Relaxed structures: P4132 Ta3Al2C(100) on Fm-3m LaSe(100)

2 cells of Ta3Al2C(100) on 5 of LaSe(100), with [01-1] along [01-3]; the film is strained by −3.4% and −3.4% in the plane and +3.1% along its normal. The learned potential PET-MAD placed the film on the substrate, for up to three pairs of terminations. DFT then relaxed up to 6 Å on each side of the interface, with the rest of the substrate held and the rest of the film rigid, and the same atoms of each slab alone.

The interface (28 Al, 14 C, 20 La, 20 Se and 42 Ta atoms), relaxed in r2SCAN+rVV10:
124
Lattice="4.3016 8.6033 0 -8.6033 4.3016 0 0 0 38.4" pbc="T T F"
Se -0.001 0.008 7.276
Se -4.303 4.31 7.276
Se -0.001 4.31 7.276
Se -4.303 8.611 7.276
Se -0.001 8.611 7.276
La -2.153 2.159 7.57
La -6.455 6.461 7.57
La -2.153 6.461 7.57
La 2.149 6.461 7.57
La -2.153 10.762 7.57
La -0.001 0.003 10.427
La -4.303 4.304 10.427
La -0.001 4.304 10.427
La -4.303 8.606 10.427
La -0.001 8.606 10.427
Se -2.152 2.154 10.471
Se -6.454 6.455 10.471
Se -2.152 6.455 10.471
Se 2.15 6.455 10.471
Se -2.152 10.757 10.471
Se 0.012 4.286 13.448
La -2.153 6.437 13.428
La -6.442 6.435 13.481
La 2.172 6.443 13.452
La -2.171 10.748 13.531
Se -0.01 0.012 13.604
La -2.143 2.186 13.551
Se -4.312 4.286 13.565
Se -4.299 8.583 13.564
Se 0.008 8.619 13.551
Se -2.153 6.355 16.311
Se 2.253 6.384 16.397
La 0.169 4.368 16.467
Se -6.538 6.307 16.475
Se -2.242 10.664 16.516
Se -2.125 2.402 16.616
La 0.01 8.51 16.687
La -4.333 8.313 16.938
La 4.099 8.606 17.04
La -4.321 4.345 17.495
C 2.027 8.571 18.877
C -4.523 6.575 18.995
Ta -0.885 3.43 19.122
Ta -2.562 10.036 19.087
Al -0.304 6.204 19.333
Ta -6.619 6.753 19.254
Al -6.843 4.119 19.505
Ta 0.142 9.006 19.643
Ta -2.873 7.397 19.974
Al -5.103 9.277 20.046
Ta -0.912 0.901 20.116
Al -3.094 2.927 20.357
C 0.347 2.619 20.643
C -1.7 9.066 20.737
Ta -4.6 5.24 20.807
Ta 1.889 7.238 20.826
Ta 0.987 4.591 21.222
Al -1.812 5.094 21.191
Al -3.981 11.481 21.179
Ta -1.197 11.094 21.354
Ta -7.16 5.553 21.951
Ta -0.681 7.643 21.999
Al -5.218 7.587 22.063
Al 1.253 9.689 22.172
Ta -0.885 2.778 22.495
C 0.97 6.371 22.529
Ta -3.021 9.206 22.487
C -5.508 4.299 22.555
Al -3.044 6.463 22.962
Al 3.435 8.597 22.976
Ta -3.511 3.7 23.144
Ta -5.634 10.122 23.135
Ta -0.452 5.322 23.782
Ta -2.624 11.794 23.795
Al 1.576 3.404 23.908
Al -0.585 9.854 23.95
C -1.694 3.664 24.355
Ta -5.356 5.527 24.351
Ta 1.115 7.654 24.354
C -3.822 10.111 24.354
Al 0.484 1.224 24.782
Al -1.667 7.676 24.782
Ta -2.276 1.692 24.935
Ta -4.426 8.144 24.935
Ta -2.775 5.112 25.607
Ta -4.926 11.565 25.607
Al -4.704 3.08 25.751
Al 1.748 5.231 25.751
Ta -0.449 3.559 26.167
C -4.433 6.337 26.178
C 2.02 8.487 26.178
Ta -2.599 10.012 26.167
Al -6.887 4.167 26.601
Al -0.434 6.317 26.601
Ta -6.412 6.931 26.741
Ta 0.04 9.082 26.741
Ta -0.847 0.977 27.391
Ta -2.997 7.429 27.391
Al -2.88 2.901 27.575
Al -5.03 9.353 27.575
C 0.407 2.637 27.978
Ta -4.55 5.1 28.021
Ta 1.903 7.251 28.021
C -1.744 9.089 27.978
Al -1.811 5.103 28.436
Al -3.961 11.556 28.436
Ta 0.987 4.636 28.507
Ta -1.164 11.089 28.507
Ta -7.08 5.502 29.199
Ta -0.628 7.653 29.199
Al -5.198 7.53 29.435
Al 1.254 9.681 29.435
Ta -0.884 2.779 29.67
Ta -3.035 9.232 29.67
C -5.468 4.281 29.904
C 0.984 6.432 29.904
Ta -3.517 3.702 30.313
Al -2.908 6.493 30.339
Al 3.545 8.644 30.339
Ta -5.667 10.154 30.313
Ta -0.468 5.262 30.876
Ta -2.619 11.715 30.876
Al 1.431 3.368 31.14
Al -0.72 9.821 31.14

The strained slab of P4132 Ta3Al2C(100) alone (28 Al, 14 C and 42 Ta atoms), relaxed in r2SCAN+rVV10:
84
Lattice="4.3016 8.6033 0 -8.6033 4.3016 0 0 0 25.6" pbc="T T F"
C -4.566 6.341 6.743
C 1.887 8.492 6.743
Ta -0.638 3.565 6.864
Ta -2.789 10.018 6.864
Al -6.795 4.127 7.013
Al -0.343 6.278 7.013
Ta -6.476 6.874 7.13
Ta -0.024 9.025 7.13
Ta -0.898 0.914 7.607
Ta -3.049 7.366 7.606
Al -2.993 2.881 7.941
Al -5.144 9.333 7.941
C 0.364 2.591 8.352
C -1.787 9.043 8.352
Ta -4.596 5.144 8.501
Ta 1.856 7.295 8.501
Al -1.822 5.087 8.855
Al -3.973 11.54 8.855
Ta 0.952 4.626 8.981
Ta -1.199 11.079 8.981
Ta -7.151 5.538 9.607
Ta -0.698 7.689 9.607
Al -5.221 7.553 9.79
Al 1.232 9.704 9.79
Ta -0.887 2.76 10.179
C -5.521 4.252 10.231
C 0.932 6.403 10.231
Ta -3.038 9.212 10.179
Al -3.039 6.449 10.632
Al 3.414 8.6 10.632
Ta -3.509 3.674 10.825
Ta -5.66 10.127 10.825
Ta -0.476 5.329 11.471
Ta -2.627 11.781 11.471
Al 1.556 3.397 11.603
Al -0.595 9.85 11.603
C -1.694 3.657 12.031
Ta -5.358 5.512 12.02
Ta 1.094 7.662 12.02
C -3.845 10.11 12.031
Al 0.47 1.217 12.457
Al -1.681 7.669 12.457
Ta -2.29 1.685 12.609
Ta -4.441 8.138 12.609
Ta -2.79 5.106 13.282
Ta -4.94 11.558 13.282
Al -4.719 3.073 13.425
Al 1.734 5.224 13.425
Ta -0.463 3.553 13.842
Ta -2.614 10.005 13.842
C -4.447 6.33 13.852
C 2.006 8.481 13.852
Al -6.901 4.16 14.275
Al -0.449 6.311 14.275
Ta -6.427 6.925 14.416
Ta 0.026 9.076 14.416
Ta -0.861 0.97 15.066
Ta -3.012 7.423 15.066
Al -2.894 2.894 15.249
Al -5.045 9.346 15.249
C 0.393 2.63 15.652
Ta -4.564 5.093 15.696
Ta 1.888 7.244 15.696
C -1.758 9.083 15.652
Al -1.825 5.096 16.11
Al -3.976 11.549 16.11
Ta 0.973 4.63 16.182
Ta -1.178 11.082 16.182
Ta -7.095 5.496 16.874
Ta -0.642 7.646 16.874
Al -5.213 7.523 17.11
Al 1.24 9.674 17.11
Ta -0.899 2.773 17.344
Ta -3.049 9.225 17.344
C -5.483 4.274 17.579
C 0.97 6.425 17.579
Ta -3.531 3.695 17.987
Ta 2.921 5.846 17.987
Al -2.922 6.486 18.014
Al 3.531 8.637 18.014
Ta -0.482 5.255 18.55
Ta -2.633 11.708 18.55
Al 1.416 3.361 18.814
Al -0.735 9.814 18.814

The interface (28 Al, 14 C, 20 La, 20 Se and 42 Ta atoms), relaxed in r2SCAN+rVV10:
124
Lattice="4.3016 8.6033 0 -8.6033 4.3016 0 0 0 38.4" pbc="T T F"
Se -0.001 0.008 7.454
Se -4.303 4.31 7.454
Se -0.001 4.31 7.454
Se -4.303 8.611 7.454
Se -0.001 8.611 7.454
La -2.153 2.159 7.747
La -6.455 6.461 7.747
La -2.153 6.461 7.747
La 2.149 6.461 7.747
La -2.153 10.762 7.747
La -0.001 0.003 10.604
Se -2.152 2.154 10.649
La -4.303 4.304 10.604
La -0.001 4.304 10.604
Se -6.454 6.455 10.649
Se -2.152 6.455 10.649
Se 2.15 6.455 10.649
La -4.303 8.606 10.604
La -0.001 8.606 10.604
Se -2.152 10.757 10.649
Se -4.284 4.297 13.604
La -6.462 6.447 13.633
La 2.139 6.445 13.649
La -2.134 6.469 13.598
La -2.131 2.141 13.748
Se -4.3 8.621 13.697
La -2.128 10.765 13.688
Se -0.012 4.296 13.751
Se 0.011 8.614 13.787
Se -4.3 12.884 13.758
Se -6.562 6.443 16.52
Se -2.12 6.469 16.529
La -4.194 4.407 16.604
Se 2.092 6.369 16.57
Se -1.981 10.802 16.739
Se -2.15 2.07 16.79
La -4.322 8.549 16.819
La -0.113 4.214 17.209
La -0.057 8.474 17.255
La -4.168 12.719 17.442
Ta 1.701 5.98 19.136
Ta -5.179 3.52 19.151
Al -4.604 6.364 19.274
C -0.285 6.511 19.427
Ta -2.339 2.683 19.528
C -6.981 4.432 19.54
Al 2.011 8.629 19.502
Ta -4.495 9.124 19.907
Al -6.813 7.621 19.977
Ta -2.045 7.482 20.21
Al -0.27 9.654 20.176
Ta 0.022 1.221 20.356
Ta -0.583 4.655 20.693
Al -3.283 5.012 20.939
Ta -2.711 11.101 20.909
Al 3.208 7.194 21.117
C -1.168 2.704 21.422
C -3.09 9.014 21.431
Ta -6.058 5.088 21.496
Ta 0.44 7.245 21.5
Al -4.374 2.897 21.902
Al 2.066 5.015 21.892
Ta -4.457 7.381 22.066
Ta 1.974 9.599 22.12
Ta 0.659 2.636 22.695
Ta -1.432 9.054 22.723
Al -1.931 6.27 22.8
Al -4.074 12.762 22.885
Ta -1.946 3.557 23.29
C -5.957 6.346 23.265
C 0.553 8.479 23.31
Ta -4.082 9.963 23.251
Al 0.253 5.213 23.705
Al -1.9 11.66 23.713
Ta -4.267 5.101 23.868
Ta 2.199 7.234 23.877
Ta -5.912 8.118 24.524
Ta 0.536 10.28 24.549
Al -0.99 1.198 24.689
Al -3.141 7.65 24.689
C -3.166 3.643 25.108
Ta -6.832 5.478 25.106
Ta -0.38 7.628 25.106
C -5.317 10.095 25.108
Al 0.098 3.379 25.52
Al -2.053 9.831 25.52
Ta -1.936 5.306 25.677
Ta -4.087 11.758 25.677
Ta -4.975 3.654 26.322
Ta 1.478 5.805 26.322
Al -4.498 6.424 26.497
Al 1.954 8.575 26.497
Ta -2.326 2.734 26.934
C -6.977 4.223 26.908
C -0.525 6.373 26.908
Ta -4.477 9.187 26.934
Al -6.676 7.522 27.338
Al -0.223 9.673 27.338
Ta -0.014 1.188 27.486
Ta -2.165 7.641 27.486
Ta -0.496 4.577 28.125
Ta -2.647 11.03 28.125
Al -3.269 5.077 28.319
Al 3.183 7.228 28.319
Ta -6.035 5.065 28.675
Ta 0.417 7.216 28.675
C -1.022 2.566 28.764
C -3.173 9.018 28.764
Al -4.374 2.873 29.181
Al 2.079 5.024 29.181
Ta -4.522 7.401 29.291
Ta 1.931 9.552 29.291
Ta 0.839 2.58 29.961
Ta -1.312 9.032 29.961
Ta -1.97 3.583 30.312
Al -2.037 6.334 30.256
Ta -4.121 10.036 30.312
Al -4.188 12.787 30.256
C -5.881 6.274 30.554
C 0.571 8.425 30.554
Ta -4.399 5.042 30.977
Al 0.208 5.121 31
Ta 2.053 7.193 30.977
Al -1.943 11.573 31

The strained slab of P4132 Ta3Al2C(100) alone (28 Al, 14 C and 42 Ta atoms), relaxed in r2SCAN+rVV10:
84
Lattice="4.3016 8.6033 0 -8.6033 4.3016 0 0 0 25.6" pbc="T T F"
Al -4.478 6.511 6.847
Al 1.975 8.662 6.847
Ta -5.003 3.794 6.893
Ta 1.45 5.944 6.893
C -6.848 4.317 7.332
C -0.396 6.468 7.332
Ta -2.384 2.726 7.567
Ta -4.535 9.179 7.567
Al -6.785 7.579 7.679
Al -0.333 9.73 7.679
Ta 0.072 1.073 7.963
Ta -2.079 7.525 7.963
Ta -0.567 4.637 8.553
Ta -2.718 11.089 8.553
Al -3.301 5.088 8.717
Al 3.151 7.239 8.717
C -1.027 2.598 9.12
C -3.178 9.051 9.12
Ta -6.024 5.095 9.23
Ta 0.428 7.246 9.23
Al -4.387 2.883 9.577
Al 2.065 5.034 9.577
Ta -4.482 7.413 9.77
Ta 1.97 9.564 9.77
Ta 0.683 2.604 10.388
Ta -1.468 9.056 10.388
Al -1.934 6.287 10.552
Al -4.084 12.739 10.552
Ta -1.955 3.53 10.952
C -5.932 6.36 10.995
C 0.52 8.511 10.995
Ta -4.105 9.982 10.952
Al 0.253 5.208 11.402
Al -1.898 11.66 11.402
Ta -4.267 5.101 11.577
Ta 2.186 7.252 11.577
Ta -5.92 8.132 12.238
Ta 0.532 10.282 12.238
Al -0.994 1.204 12.382
Al -3.145 7.657 12.382
C -3.17 3.649 12.801
Ta -6.836 5.484 12.799
Ta -0.384 7.635 12.799
C -5.321 10.101 12.801
Al 0.095 3.385 13.213
Al -2.056 9.837 13.213
Ta -1.94 5.312 13.37
Ta -4.09 11.764 13.37
Ta -4.979 3.66 14.015
Ta 1.474 5.811 14.015
Al -4.502 6.431 14.19
Al 1.95 8.581 14.19
Ta -2.33 2.74 14.627
C -6.981 4.229 14.601
C -0.529 6.38 14.601
Ta -4.481 9.193 14.627
Al -6.679 7.528 15.031
Al -0.227 9.679 15.031
Ta -0.018 1.194 15.18
Ta -2.168 7.647 15.18
Ta -0.5 4.583 15.818
Ta -2.651 11.036 15.818
Al -3.273 5.084 16.012
Al 3.18 7.234 16.012
Ta -6.039 5.071 16.368
Ta 0.414 7.222 16.368
C -1.026 2.572 16.457
C -3.177 9.024 16.457
Al -4.377 2.879 16.874
Al 2.075 5.03 16.874
Ta -4.525 7.407 16.984
Ta 1.927 9.558 16.984
Ta 0.835 2.586 17.654
Ta -1.316 9.039 17.654
Al -2.041 6.34 17.949
Al -4.192 12.793 17.949
Ta -1.974 3.589 18.005
Ta -4.124 10.042 18.005
C -5.885 6.28 18.247
C 0.568 8.431 18.247
Ta -4.403 5.048 18.67
Al 0.204 5.127 18.694
Ta 2.05 7.199 18.67
Al -1.947 11.579 18.694

The interface (28 Al, 14 C, 20 La, 20 Se and 42 Ta atoms), relaxed in r2SCAN+rVV10:
124
Lattice="4.3016 8.6033 0 -8.6033 4.3016 0 0 0 38.4" pbc="T T F"
Se -0.001 0.008 7.394
Se -4.303 4.31 7.394
Se -0.001 4.31 7.394
Se -4.303 8.611 7.394
Se -0.001 8.611 7.394
La -2.153 2.159 7.687
La -6.455 6.461 7.687
La -2.153 6.461 7.687
La 2.149 6.461 7.687
La -2.153 10.762 7.687
La -0.001 0.003 10.544
La -4.303 4.304 10.544
La -0.001 4.304 10.544
La -4.303 8.606 10.544
La -0.001 8.606 10.544
Se -2.152 2.154 10.589
Se -6.454 6.455 10.589
Se -2.152 6.455 10.589
Se 2.15 6.455 10.589
Se -2.152 10.757 10.589
Se -4.285 12.88 13.507
La -2.167 2.119 13.574
Se -0.01 4.273 13.59
La -6.434 6.439 13.594
La 2.131 6.441 13.585
Se -4.294 4.286 13.718
La -2.141 6.44 13.662
Se -4.289 8.597 13.736
Se -0.018 8.59 13.663
La -2.145 10.738 13.669
Se -2.245 2.108 16.543
Se 2.064 6.436 16.511
La 4.14 8.653 16.47
Se -6.427 6.35 16.554
Se -1.97 6.391 16.644
La 0.076 4.181 16.659
Se -2.306 10.837 16.772
La -4.291 4.216 17.025
La -4.361 8.544 17.128
La -0.045 8.622 17.773
Al 2.763 8.087 19.191
Ta -1.211 5.704 19.26
Al -3.853 6.154 19.258
Ta -3.159 11.915 19.31
Ta -0.513 2.182 19.819
Al 1.309 4.448 19.805
Ta -2.702 8.784 19.979
Al -0.727 10.853 20.031
C -7.486 5.3 20.295
C -0.994 7.577 20.267
Ta -2.802 3.821 20.512
Ta -4.96 10.244 20.614
Al 1.456 9.655 20.821
Al -5.102 7.544 20.888
Ta -5.559 4.779 21.024
Ta 0.911 6.916 21.017
Al -0.401 4.464 21.732
Ta -2.431 6.419 21.712
Ta 4.003 8.555 21.738
Al -2.563 10.919 21.843
C -3.69 4.76 22.226
Ta -7.38 6.562 22.173
Ta -0.899 8.729 22.195
C 2.717 6.905 22.269
Al -1.513 2.294 22.652
Al -3.667 8.728 22.693
Ta -4.276 2.763 22.835
Ta 2.15 4.89 22.838
Ta -4.781 6.164 23.501
Ta 1.671 8.329 23.501
Al -6.71 4.142 23.639
Al -0.255 6.274 23.612
C -6.458 7.364 24.045
Ta -2.444 4.598 24.057
C 0.002 9.543 24.052
Ta -4.604 11.046 24.061
Al -0.293 0.922 24.484
Al -2.429 7.365 24.49
Ta 0.185 3.678 24.633
Ta -1.959 10.136 24.645
Ta -2.856 2.03 25.309
Ta -5.007 8.483 25.309
Al -4.887 3.962 25.466
Al 1.566 6.113 25.466
C -1.625 3.688 25.886
Ta -6.561 6.158 25.883
Ta -0.108 8.309 25.883
C -3.776 10.141 25.886
Al -3.796 6.135 26.293
Al 2.656 8.286 26.293
Ta -1.03 5.662 26.443
Ta -3.18 12.115 26.443
Ta -0.535 2.243 27.095
Ta -2.686 8.696 27.095
Al 1.399 4.293 27.257
Al -0.752 10.746 27.257
Ta -2.862 3.791 27.704
C -7.473 5.284 27.673
C -1.021 7.434 27.673
Ta -5.013 10.243 27.704
Al -4.995 7.521 28.102
Al 1.457 9.672 28.102
Ta -5.468 4.747 28.285
Ta 0.985 6.898 28.285
Ta -2.465 6.392 28.919
Ta 3.987 8.543 28.919
Al -0.418 4.439 29.061
Al -2.569 10.891 29.061
Ta -7.311 6.591 29.396
Ta -0.859 8.742 29.396
C -3.704 4.709 29.509
C 2.748 6.86 29.509
Al -1.434 2.155 30.035
Al -3.585 8.608 30.035
Ta -4.292 2.718 30.23
Ta 2.161 4.869 30.23
Ta -4.809 6.04 30.784
Ta 1.643 8.191 30.784
Al -6.842 4.218 30.916
Al -0.39 6.369 30.916
Ta -2.351 4.461 31.04
Ta -4.502 10.913 31.04
C -6.346 7.322 31.127
C 0.106 9.473 31.127

The strained slab of P4132 Ta3Al2C(100) alone (28 Al, 14 C and 42 Ta atoms), relaxed in r2SCAN+rVV10:
84
Lattice="4.3016 8.6033 0 -8.6033 4.3016 0 0 0 25.6" pbc="T T F"
Al -3.725 6.022 6.777
Al 2.727 8.173 6.777
Ta -1.113 5.602 7.052
Ta -3.263 12.055 7.052
Ta -0.534 2.231 7.585
Al 1.335 4.355 7.625
Ta -2.685 8.683 7.585
Al -0.816 10.807 7.625
C -7.469 5.352 7.984
C -1.017 7.503 7.984
Ta -2.83 3.789 8.228
Ta -4.981 10.242 8.228
Al -5.036 7.478 8.495
Al 1.417 9.629 8.495
Ta -5.541 4.752 8.717
Ta 0.911 6.903 8.717
Ta -2.435 6.384 9.409
Ta 4.017 8.535 9.409
Al -0.412 4.438 9.489
Al -2.563 10.89 9.489
C -3.698 4.736 9.926
Ta -7.366 6.556 9.879
C 2.754 6.887 9.926
Ta -0.913 8.707 9.879
Al -1.521 2.259 10.346
Al -3.672 8.711 10.346
Ta -4.288 2.737 10.524
Ta 2.165 4.888 10.524
Ta -4.78 6.149 11.181
Ta 1.673 8.299 11.181
Al -6.703 4.118 11.316
Al -0.251 6.269 11.316
Ta -2.443 4.579 11.743
C -6.444 7.366 11.735
C 0.008 9.517 11.735
Ta -4.594 11.032 11.743
Al -0.281 0.902 12.172
Al -2.432 7.354 12.172
Ta 0.195 3.666 12.324
Ta -1.956 10.119 12.324
Ta -2.849 2.013 12.992
Ta -5 8.466 12.992
Al -4.879 3.945 13.15
Al 1.573 6.096 13.15
C -1.618 3.671 13.569
Ta -6.553 6.141 13.567
Ta -0.101 8.291 13.567
C -3.769 10.123 13.569
Al -3.788 6.118 13.976
Al 2.664 8.268 13.976
Ta -1.022 5.645 14.126
Ta -3.173 12.098 14.126
Ta -0.527 2.226 14.778
Ta -2.678 8.678 14.778
Al 1.406 4.276 14.941
Al -0.745 10.728 14.941
Ta -2.855 3.773 15.388
C -7.466 5.266 15.357
C -1.013 7.417 15.357
Ta -5.006 10.226 15.388
Al -4.988 7.504 15.785
Al 1.465 9.655 15.785
Ta -5.46 4.729 15.969
Ta 0.993 6.88 15.969
Ta -2.457 6.375 16.603
Ta 3.995 8.526 16.603
Al -0.411 4.421 16.745
Al -2.561 10.874 16.745
Ta -7.304 6.574 17.08
Ta -0.851 8.725 17.08
C -3.697 4.692 17.193
C 2.756 6.843 17.193
Al -1.426 2.138 17.718
Al -3.577 8.591 17.718
Ta -4.284 2.701 17.914
Ta 2.168 4.852 17.914
Ta -4.801 6.023 18.468
Ta 1.651 8.174 18.468
Al -6.834 4.201 18.599
Al -0.382 6.352 18.599
Ta -2.343 4.443 18.724
Ta -4.494 10.896 18.724
C -6.338 7.305 18.811
C 0.114 9.456 18.811
